Relaxed structures from a DFT study of the aqueous cleavage of the Si-O bond of Si(OH)3-OSi(OH)3 (a cluster model of SiO2) by OH⁻; 1 further explicit water

They can include metastable forms and fragments. Learned potentials proposed many of the starting structures.

The reactants' complex (9 H, 9 O and 2 Si atoms, charge -1, singlet), relaxed in B3LYP-D4 in a continuum of water:
20
pbc="F F F"
O 0.187 -0.033 2.396
Si 0.988 0.854 1.279
O 1.633 2.158 2.03
O 2.282 0.084 0.649
O -0.042 1.313 0.099
Si -0.974 0.681 -1.111
O -2.456 1.354 -0.784
O -0.939 -0.902 -1.153
O -0.419 1.285 -2.553
O -1.33 -1.937 1.236
O 1.521 -1.829 -1.09
H -0.389 -0.77 2.049
H 1.06 2.689 2.602
H 2.091 -0.638 -0.011
H -3.183 1.111 -1.375
H 1.916 -1.74 -1.97
H -0.402 2.249 -2.649
H -0.894 -2.802 1.263
H 0.565 -1.519 -1.193
H -1.216 -1.609 0.287

The products' complex (9 H, 9 O and 2 Si atoms, charge -1, singlet), relaxed in B3LYP-D4 in a continuum of water:
20
pbc="F F F"
O 1.854 2.817 0.919
Si 0.989 1.737 0.003
O 0.864 2.475 -1.473
O 1.938 0.401 -0.303
O -0.366 1.26 0.661
Si -0.562 -2.193 0.394
O -0.546 -1.125 1.627
O -0.683 -3.73 0.957
O 0.819 -2.069 -0.485
O -1.896 -2.027 -0.54
O -2.408 0.608 -0.873
H 1.859 2.669 1.876
H 0.425 3.337 -1.504
H 2.814 0.537 -0.693
H -0.458 -0.154 1.329
H 0.091 -4.112 1.395
H 1.283 -1.197 -0.456
H -2.157 -1.088 -0.738
H -2.228 0.919 -1.773
H -1.631 0.934 -0.321

An intermediate (9 H, 9 O and 2 Si atoms, charge -1, singlet), relaxed in B3LYP-D4 in a continuum of water:
20
pbc="F F F"
O -2.674 0.723 -1.96
Si -1.321 -0.054 -1.42
O -0.388 -0.073 -2.767
O -1.734 -1.583 -0.949
O -0.612 0.688 -0.187
Si 0.2 0.364 1.345
O -0.571 -1.151 1.425
O 1.703 0.459 0.539
O -0.458 1.78 1.998
O 2.189 -0.328 -1.986
O 0.974 0.007 2.893
H -3.441 0.728 -1.369
H 2.479 -1.252 -1.948
H -1.404 -1.728 -0.03
H -0.34 -1.654 2.218
H 2.442 0.28 1.139
H -0.98 2.261 1.339
H 2.045 -0.061 -1.038
H 0.58 -0.201 -2.585
H 1.31 0.795 3.342
